Relaxed structures: P4/mmm TiAl(001) on C2/m Ga4GeO8(20-1)

12 cells of TiAl(001) on 4 of Ga4GeO8(20-1), with [1-30] along [1-32]; the film is strained by +2.9% and −4.5% in the plane and +0.8% along its normal. The learned potential PET-MAD placed the film on the substrate, for up to three pairs of terminations. DFT then relaxed up to 6 Å on each side of the interface, with the rest of the substrate held and the rest of the film rigid, and the same atoms of each slab alone.

The interface (36 Al, 48 Ga, 12 Ge, 96 O and 36 Ti atoms), relaxed in r2SCAN+rVV10:
228
Lattice="-4.5107 7.7177 0 -7.5178 -7.7177 0 0 0 44.8" pbc="T T F"
O -7.518 -6.616 7.181
O -9.022 1.101 7.181
O -6.015 1.101 7.181
O -3.008 1.101 7.181
Ga -10.525 0.914 8.06
Ga -7.518 0.914 8.06
Ga -4.511 0.914 8.06
Ga -1.504 0.914 8.06
O -10.528 -0.624 9.21
O -7.521 -0.624 9.21
O -4.513 -0.624 9.21
O -1.506 -0.624 9.21
O -6.015 -5.354 9.414
O -7.518 2.363 9.414
O -4.511 2.363 9.414
O -1.504 2.363 9.414
O -9.023 -2.865 9.535
O -6.016 -2.865 9.535
O -3.009 -2.865 9.535
O -4.513 4.852 9.535
Ga -7.52 -4.063 9.636
Ga -4.513 -4.063 9.636
Ga -6.017 3.654 9.636
Ga -3.01 3.654 9.636
Ge -9.024 -1.131 10.272
Ge -6.017 -1.131 10.272
Ge -3.01 -1.131 10.272
Ge -4.513 6.587 10.272
O -7.52 -7.181 11.097
O -9.023 0.536 11.097
O -6.016 0.536 11.097
O -3.009 0.536 11.097
Ga -6.016 -6.055 11.358
O -10.527 -1.682 11.436
O -7.52 -1.682 11.436
O -4.513 -1.682 11.436
Ga -7.52 1.663 11.358
Ga -4.513 1.663 11.358
Ga -1.506 1.663 11.358
O -6.016 6.036 11.436
O -7.518 -4.606 11.503
O -4.511 -4.606 11.503
O -6.014 3.112 11.503
O -3.007 3.112 11.503
Ga -7.518 -3.092 12.612
Ga -4.511 -3.092 12.612
Ga -6.014 4.625 12.612
Ga -3.007 4.625 12.612
O -10.525 1.536 13.3
O -7.518 1.536 13.3
O -4.511 1.536 13.3
O -1.504 1.536 13.3
O -9.021 -3.144 13.632
O -6.014 -3.144 13.632
O -7.518 4.573 13.632
O -4.511 4.573 13.632
Ga -7.518 -6.27 14.326
Ga -9.021 1.447 14.326
Ga -6.014 1.447 14.326
Ga -3.007 1.447 14.326
O -9.021 -0.096 15.336
O -6.014 -0.096 15.336
O -3.007 -0.096 15.336
O -4.511 7.622 15.336
O -7.518 -4.779 15.463
O -9.021 2.938 15.463
O -6.014 2.938 15.463
O -3.007 2.938 15.463
Ga -9.021 -3.408 15.558
Ga -6.014 -3.408 15.558
Ga -7.518 4.31 15.558
Ga -4.511 4.31 15.558
O -10.525 -2.258 15.877
O -7.518 -2.258 15.877
O -4.511 -2.258 15.877
O -6.014 5.459 15.877
Ge -10.525 -0.536 16.5
Ge -7.518 -0.536 16.5
Ge -4.511 -0.536 16.5
Ge -1.504 -0.536 16.5
O -10.525 1.186 17.123
O -7.518 1.186 17.123
O -4.511 1.186 17.123
O -1.504 1.186 17.123
Ga -7.518 -5.382 17.442
Ga -9.021 2.336 17.442
Ga -6.014 2.336 17.442
Ga -3.007 2.336 17.442
O -9.021 -4.011 17.537
O -6.014 -4.011 17.537
O -7.518 3.707 17.537
O -4.511 3.707 17.537
O -9.021 -0.976 17.664
O -6.014 -0.976 17.664
O -3.007 -0.976 17.664
O -4.511 6.741 17.664
Ga -9.021 -2.52 18.674
Ga -6.014 -2.52 18.674
Ga -3.007 -2.52 18.674
Ga -4.511 5.198 18.674
O -7.518 -5.646 19.368
O -9.021 2.072 19.368
O -6.014 2.072 19.368
O -3.007 2.072 19.368
O -7.518 -2.608 19.7
O -4.511 -2.608 19.7
O -6.014 5.11 19.7
O -3.007 5.11 19.7
Ga -6.016 -5.689 20.398
Ga -7.526 1.973 20.363
Ga -4.506 1.999 20.354
Ga -1.499 2.058 20.415
O -9.033 -4.151 21.416
O -5.971 -4.18 21.393
O -10.531 0.531 21.52
O -7.56 0.54 21.528
O -4.531 0.528 21.471
O -1.516 0.522 21.48
O -7.509 3.459 21.508
O -4.521 3.461 21.517
Ga -4.574 -2.889 21.632
Ga -6.016 4.879 21.596
Ga -7.496 -3.03 21.682
Ga -2.942 4.826 21.67
O -3.026 -1.705 21.934
O -6.043 -1.688 21.968
O -4.517 6.029 21.975
O -8.989 -1.724 22.125
Ge -7.505 -7.678 22.584
Ge -6.053 0.006 22.632
Ge -3.059 0.016 22.551
Ge -9.038 0.028 22.698
O -6.022 1.73 23.353
Ga -7.573 2.868 23.369
Ga -4.468 2.865 23.391
O -3.036 1.619 23.469
O -9.078 1.715 23.477
O -7.616 -6.15 23.571
O -7.24 -3.595 23.621
O -4.38 -3.47 23.635
O -6.038 4.201 23.576
O -3.189 4.237 23.623
O -10.529 -0.461 23.832
O -4.554 -0.454 23.758
O -7.504 -0.422 23.83
O -1.592 -0.443 23.793
Ga -6.182 -5.113 24.4
Ga -7.502 -2.117 24.53
Ga -6.057 5.668 24.633
Ga -10.542 -2.069 24.691
Ga -4.539 -2.016 24.673
Ga -1.608 1.492 24.832
O -8.952 -2.068 25.728
O -3.005 -2.089 25.791
O -6.069 -1.927 25.796
O -4.595 5.672 25.782
Ti -7.279 -5.054 27.341
Ti -9.669 0.888 27.298
Ti -9.338 -3.053 27.423
Ti -5.482 -3.066 27.391
Ti -7.512 -1.132 27.353
Ti -5.632 0.85 27.407
Ti -3.74 2.692 27.435
Ti -5.854 4.655 27.435
Ti -3.433 -1.133 27.477
Ti -1.651 0.849 27.543
Ti -7.732 2.71 27.454
Ti -4.095 6.633 27.458
Al -9.518 -1.088 29.335
Al -7.648 0.788 29.349
Al -7.125 -6.897 29.386
Al -5.272 -4.993 29.352
Al -7.389 -3.067 29.357
Al -3.393 -3.081 29.371
Al -5.532 -1.112 29.35
Al -1.497 -1.137 29.411
Al -3.657 0.814 29.401
Al -5.756 2.729 29.382
Al -1.755 2.753 29.4
Al -3.872 4.65 29.369
Ti -7.262 -4.981 31.426
Ti -5.399 -3.056 31.404
Ti -9.39 -3.047 31.406
Ti -7.524 -1.12 31.418
Ti -3.516 -1.138 31.407
Ti -9.649 0.802 31.424
Ti -5.64 0.795 31.42
Ti -1.629 0.807 31.408
Ti -7.778 2.722 31.407
Ti -3.765 2.741 31.427
Ti -5.891 4.655 31.416
Ti -3.998 6.587 31.412
Al -7.144 -6.916 33.45
Al -5.265 -4.986 33.45
Al -7.395 -3.057 33.45
Al -3.385 -3.057 33.45
Al -9.525 -1.127 33.45
Al -5.515 -1.127 33.45
Al -1.506 -1.127 33.45
Al -7.645 0.802 33.45
Al -3.636 0.802 33.45
Al -5.766 2.731 33.45
Al -1.756 2.731 33.45
Al -3.886 4.661 33.45
Ti -7.267 -4.986 35.503
Ti -9.397 -3.057 35.503
Ti -5.387 -3.057 35.503
Ti -7.517 -1.128 35.503
Ti -3.508 -1.128 35.503
Ti -9.647 0.802 35.503
Ti -5.638 0.802 35.503
Ti -1.628 0.802 35.503
Ti -7.768 2.731 35.503
Ti -3.758 2.731 35.503
Ti -5.888 4.661 35.503
Ti -4.009 6.59 35.503
Al -7.142 -6.914 37.458
Al -5.263 -4.985 37.458
Al -7.393 -3.056 37.458
Al -3.383 -3.056 37.458
Al -9.523 -1.126 37.458
Al -5.513 -1.126 37.458
Al -1.504 -1.126 37.458
Al -7.643 0.803 37.458
Al -3.634 0.803 37.458
Al -5.764 2.733 37.458
Al -1.754 2.733 37.458
Al -3.885 4.662 37.458

The strained slab of P4/mmm TiAl(001) alone (36 Al and 36 Ti atoms), relaxed in r2SCAN+rVV10:
72
Lattice="-4.5107 7.7177 0 -7.5178 -7.7177 0 0 0 23.04" pbc="T T F"
Ti -7.268 -5.043 6.454
Ti -9.398 -3.114 6.454
Ti -5.388 -3.114 6.454
Ti -7.518 -1.184 6.454
Ti -3.509 -1.184 6.454
Ti -9.648 0.745 6.454
Ti -5.639 0.745 6.454
Ti -1.629 0.745 6.454
Ti -7.769 2.674 6.454
Ti -3.76 2.674 6.454
Ti -5.89 4.604 6.454
Ti -4.01 6.533 6.454
Al -7.143 -6.973 8.417
Al -5.263 -5.043 8.417
Al -7.393 -3.114 8.417
Al -3.384 -3.114 8.417
Al -9.523 -1.184 8.417
Al -5.514 -1.184 8.417
Al -1.504 -1.184 8.417
Al -7.644 0.745 8.417
Al -3.634 0.745 8.417
Al -5.764 2.675 8.417
Al -1.755 2.675 8.417
Al -3.885 4.604 8.417
Ti -7.268 -5.043 10.49
Ti -9.398 -3.114 10.49
Ti -5.388 -3.114 10.49
Ti -7.518 -1.184 10.49
Ti -3.509 -1.184 10.49
Ti -9.648 0.745 10.49
Ti -5.639 0.745 10.49
Ti -1.629 0.745 10.49
Ti -7.769 2.675 10.49
Ti -3.76 2.675 10.49
Ti -5.89 4.604 10.49
Ti -4.01 6.533 10.49
Al -7.143 -6.973 12.513
Al -5.263 -5.043 12.513
Al -7.393 -3.114 12.513
Al -3.384 -3.114 12.513
Al -9.524 -1.184 12.513
Al -5.514 -1.184 12.513
Al -1.504 -1.184 12.513
Al -7.644 0.745 12.513
Al -3.635 0.745 12.513
Al -5.765 2.675 12.513
Al -1.755 2.675 12.513
Al -3.885 4.604 12.513
Ti -7.266 -5.043 14.567
Ti -9.396 -3.114 14.567
Ti -5.386 -3.114 14.567
Ti -7.516 -1.184 14.567
Ti -3.507 -1.184 14.567
Ti -9.646 0.745 14.567
Ti -5.637 0.745 14.567
Ti -1.627 0.745 14.567
Ti -7.767 2.674 14.567
Ti -3.757 2.674 14.567
Ti -5.887 4.604 14.567
Ti -4.008 6.533 14.567
Al -7.141 -6.971 16.522
Al -5.262 -5.042 16.522
Al -7.392 -3.112 16.522
Al -3.382 -3.112 16.522
Al -9.522 -1.183 16.522
Al -5.512 -1.183 16.522
Al -1.503 -1.183 16.522
Al -7.642 0.746 16.522
Al -3.633 0.746 16.522
Al -5.763 2.676 16.522
Al -1.753 2.676 16.522
Al -3.883 4.605 16.522

The interface (36 Al, 48 Ga, 12 Ge, 96 O and 36 Ti atoms), relaxed in r2SCAN+rVV10:
228
Lattice="-4.5107 7.7177 0 -7.5178 -7.7177 0 0 0 44.8" pbc="T T F"
O -7.518 -6.616 7.147
O -9.022 1.101 7.147
O -6.015 1.101 7.147
O -3.008 1.101 7.147
Ga -10.525 0.914 8.025
Ga -7.518 0.914 8.025
Ga -4.511 0.914 8.025
Ga -1.504 0.914 8.025
O -10.528 -0.624 9.176
O -7.521 -0.624 9.176
O -4.513 -0.624 9.176
O -1.506 -0.624 9.176
O -6.015 -5.354 9.38
O -7.518 2.363 9.38
O -4.511 2.363 9.38
O -1.504 2.363 9.38
O -9.023 -2.865 9.501
O -6.016 -2.865 9.501
O -3.009 -2.865 9.501
O -4.513 4.852 9.501
Ga -7.52 -4.063 9.602
Ga -4.513 -4.063 9.602
Ga -6.017 3.654 9.602
Ga -3.01 3.654 9.602
Ge -9.024 -1.131 10.238
Ge -6.017 -1.131 10.238
Ge -3.01 -1.131 10.238
Ge -4.513 6.587 10.238
O -7.52 -7.181 11.063
O -9.023 0.536 11.063
O -6.016 0.536 11.063
O -3.009 0.536 11.063
Ga -6.016 -6.055 11.324
Ga -7.52 1.663 11.324
Ga -4.513 1.663 11.324
Ga -1.506 1.663 11.324
O -10.527 -1.682 11.401
O -7.52 -1.682 11.401
O -4.513 -1.682 11.401
O -6.016 6.036 11.401
O -7.518 -4.606 11.468
O -4.511 -4.606 11.468
O -6.014 3.112 11.468
O -3.007 3.112 11.468
Ga -7.518 -3.092 12.577
Ga -4.511 -3.092 12.577
Ga -6.014 4.625 12.577
Ga -3.007 4.625 12.577
O -10.525 1.536 13.266
O -7.518 1.536 13.266
O -4.511 1.536 13.266
O -1.504 1.536 13.266
O -9.021 -3.144 13.598
O -6.014 -3.144 13.598
O -7.518 4.573 13.598
O -4.511 4.573 13.598
Ga -7.518 -6.27 14.292
Ga -9.021 1.447 14.292
Ga -6.014 1.447 14.292
Ga -3.007 1.447 14.292
O -9.021 -0.096 15.302
O -6.014 -0.096 15.302
O -3.007 -0.096 15.302
O -4.511 7.622 15.302
O -7.518 -4.779 15.429
O -9.021 2.938 15.429
O -6.014 2.938 15.429
O -3.007 2.938 15.429
Ga -9.021 -3.408 15.524
Ga -6.014 -3.408 15.524
Ga -7.518 4.31 15.524
Ga -4.511 4.31 15.524
O -10.525 -2.258 15.842
O -7.518 -2.258 15.842
O -4.511 -2.258 15.842
O -6.014 5.459 15.842
Ge -10.525 -0.536 16.466
Ge -7.518 -0.536 16.466
Ge -4.511 -0.536 16.466
Ge -1.504 -0.536 16.466
O -10.525 1.186 17.089
O -7.518 1.186 17.089
O -4.511 1.186 17.089
O -1.504 1.186 17.089
Ga -7.518 -5.382 17.408
Ga -9.021 2.336 17.408
Ga -6.014 2.336 17.408
Ga -3.007 2.336 17.408
O -9.021 -4.011 17.503
O -6.014 -4.011 17.503
O -7.518 3.707 17.503
O -4.511 3.707 17.503
O -9.021 -0.976 17.63
O -6.014 -0.976 17.63
O -3.007 -0.976 17.63
O -4.511 6.741 17.63
Ga -9.021 -2.52 18.64
Ga -6.014 -2.52 18.64
Ga -3.007 -2.52 18.64
Ga -4.511 5.198 18.64
O -7.518 -5.646 19.334
O -9.021 2.072 19.334
O -6.014 2.072 19.334
O -3.007 2.072 19.334
O -7.518 -2.608 19.666
O -4.511 -2.608 19.666
O -6.014 5.11 19.666
O -3.007 5.11 19.666
Ga -7.518 1.982 20.339
Ga -4.51 1.967 20.343
Ga -6.016 -5.724 20.355
Ga -1.502 1.979 20.36
O -8.998 -4.245 21.528
O -6.036 -4.237 21.532
O -10.53 0.538 21.487
O -7.517 0.531 21.469
O -4.503 0.529 21.494
O -1.502 0.523 21.516
O -7.521 3.473 21.501
O -4.501 3.467 21.498
Ga -7.519 -2.812 21.589
Ga -4.514 -2.822 21.579
Ga -6.011 4.901 21.584
Ga -3.001 4.891 21.573
O -9.025 -1.691 21.916
O -6.012 -1.692 21.914
O -3.006 -1.701 21.912
O -4.506 6.017 21.91
Ge -9.022 0.028 22.613
Ge -6.013 0.016 22.621
Ge -0.006 0.008 22.644
Ge -2.996 0 22.656
O -7.524 -5.98 23.402
Ga -9.009 -4.8 23.442
Ga -6.025 -4.8 23.445
O -9.024 1.736 23.383
O -6.009 1.72 23.385
O -2.994 1.725 23.405
Ga -7.516 2.901 23.38
Ga -4.502 2.891 23.376
O -4.532 -3.483 23.593
O -6.006 4.209 23.591
O -2.979 4.23 23.583
O -7.518 -3.435 23.721
O -10.556 -0.459 23.735
O -7.521 -0.452 23.718
O -4.478 -0.475 23.746
O -1.495 -0.545 23.802
Ga -10.523 -2.013 24.713
Ga -4.506 -2.022 24.748
Ga -7.527 -1.912 24.858
Ga -5.996 5.61 24.852
O -3.051 -2.456 25.77
O -9.097 -1.669 25.794
O -5.962 -1.689 25.802
O -4.425 5.247 25.765
Al -5.29 -4.984 27.604
Al -3.335 -3.01 27.565
Al -9.424 -1.18 27.581
Al -5.665 -1.135 27.582
Al -1.821 2.721 27.631
Al -4.096 4.758 27.567
Al -7.193 -6.837 27.669
Al -7.683 0.869 27.698
Al -3.713 0.856 27.654
Al -5.828 2.71 27.672
Al -7.426 -3.221 27.816
Al -1.574 -0.929 27.82
Ti -9.494 -3.056 29.532
Ti -5.385 -3.069 29.523
Ti -7.551 -1.149 29.515
Ti -3.616 -1.079 29.512
Ti -5.964 4.723 29.524
Ti -4.019 6.634 29.519
Ti -9.659 0.813 29.555
Ti -5.704 0.818 29.593
Ti -7.806 2.762 29.599
Ti -3.855 2.777 29.569
Ti -7.293 -5.017 29.699
Ti -1.71 0.888 29.68
Al -7.17 -6.925 31.676
Al -5.29 -4.971 31.67
Al -7.443 -3.034 31.661
Al -3.434 -3.019 31.659
Al -9.562 -1.119 31.651
Al -5.566 -1.12 31.657
Al -1.559 -1.101 31.657
Al -7.686 0.808 31.66
Al -3.709 0.828 31.667
Al -5.825 2.768 31.661
Al -1.831 2.783 31.678
Al -3.953 4.703 31.654
Ti -7.319 -4.964 33.701
Ti -9.45 -3.034 33.701
Ti -5.44 -3.034 33.701
Ti -7.57 -1.105 33.701
Ti -3.561 -1.105 33.701
Ti -9.7 0.825 33.701
Ti -5.691 0.825 33.701
Ti -1.681 0.825 33.701
Ti -7.821 2.754 33.701
Ti -3.811 2.754 33.701
Ti -5.941 4.683 33.701
Ti -4.062 6.613 33.701
Al -7.195 -6.892 35.731
Al -5.316 -4.962 35.731
Al -7.446 -3.033 35.731
Al -3.437 -3.033 35.731
Al -9.576 -1.103 35.731
Al -5.567 -1.103 35.731
Al -1.557 -1.103 35.731
Al -7.697 0.826 35.731
Al -3.687 0.826 35.731
Al -5.817 2.755 35.731
Al -1.808 2.755 35.731
Al -3.938 4.685 35.731
Ti -7.322 -4.966 37.671
Ti -9.453 -3.037 37.671
Ti -5.443 -3.037 37.671
Ti -7.573 -1.108 37.671
Ti -3.564 -1.108 37.671
Ti -9.703 0.822 37.671
Ti -5.694 0.822 37.671
Ti -1.684 0.822 37.671
Ti -7.824 2.751 37.671
Ti -3.814 2.751 37.671
Ti -5.944 4.681 37.671
Ti -4.065 6.61 37.671

The strained slab of P4/mmm TiAl(001) alone (36 Al and 36 Ti atoms), relaxed in r2SCAN+rVV10:
72
Lattice="-4.5107 7.7177 0 -7.5178 -7.7177 0 0 0 23.04" pbc="T T F"
Al -7.186 -6.907 6.526
Al -5.307 -4.978 6.526
Al -7.437 -3.048 6.526
Al -3.427 -3.048 6.526
Al -9.567 -1.119 6.526
Al -5.557 -1.119 6.526
Al -1.548 -1.119 6.526
Al -7.687 0.811 6.526
Al -3.678 0.811 6.526
Al -5.808 2.74 6.526
Al -1.798 2.74 6.526
Al -3.928 4.67 6.526
Ti -7.311 -4.978 8.437
Ti -9.441 -3.048 8.437
Ti -5.432 -3.048 8.437
Ti -7.562 -1.119 8.437
Ti -3.553 -1.119 8.437
Ti -9.692 0.811 8.437
Ti -5.683 0.811 8.437
Ti -1.673 0.811 8.437
Ti -7.813 2.74 8.437
Ti -3.803 2.74 8.437
Ti -5.933 4.67 8.437
Ti -4.054 6.599 8.437
Al -7.186 -6.907 10.524
Al -5.307 -4.978 10.524
Al -7.437 -3.048 10.524
Al -3.427 -3.048 10.524
Al -9.567 -1.119 10.524
Al -5.557 -1.119 10.524
Al -1.548 -1.119 10.524
Al -7.687 0.811 10.524
Al -3.678 0.811 10.524
Al -5.808 2.74 10.524
Al -1.798 2.74 10.524
Al -3.929 4.67 10.524
Ti -7.311 -4.978 12.552
Ti -9.441 -3.048 12.552
Ti -5.432 -3.048 12.552
Ti -7.562 -1.119 12.552
Ti -3.553 -1.119 12.552
Ti -9.692 0.811 12.552
Ti -5.683 0.811 12.552
Ti -1.673 0.811 12.552
Ti -7.813 2.74 12.552
Ti -3.803 2.74 12.552
Ti -5.933 4.669 12.552
Ti -4.054 6.599 12.552
Al -7.187 -6.906 14.583
Al -5.308 -4.976 14.583
Al -7.438 -3.047 14.583
Al -3.429 -3.047 14.583
Al -9.568 -1.117 14.583
Al -5.559 -1.117 14.583
Al -1.549 -1.117 14.583
Al -7.689 0.812 14.583
Al -3.679 0.812 14.583
Al -5.809 2.742 14.583
Al -1.8 2.742 14.583
Al -3.93 4.671 14.583
Ti -7.314 -4.98 16.522
Ti -9.444 -3.051 16.522
Ti -5.435 -3.051 16.522
Ti -7.565 -1.122 16.522
Ti -3.556 -1.122 16.522
Ti -9.695 0.808 16.522
Ti -5.686 0.808 16.522
Ti -1.676 0.808 16.522
Ti -7.816 2.737 16.522
Ti -3.806 2.737 16.522
Ti -5.936 4.667 16.522
Ti -4.057 6.596 16.522
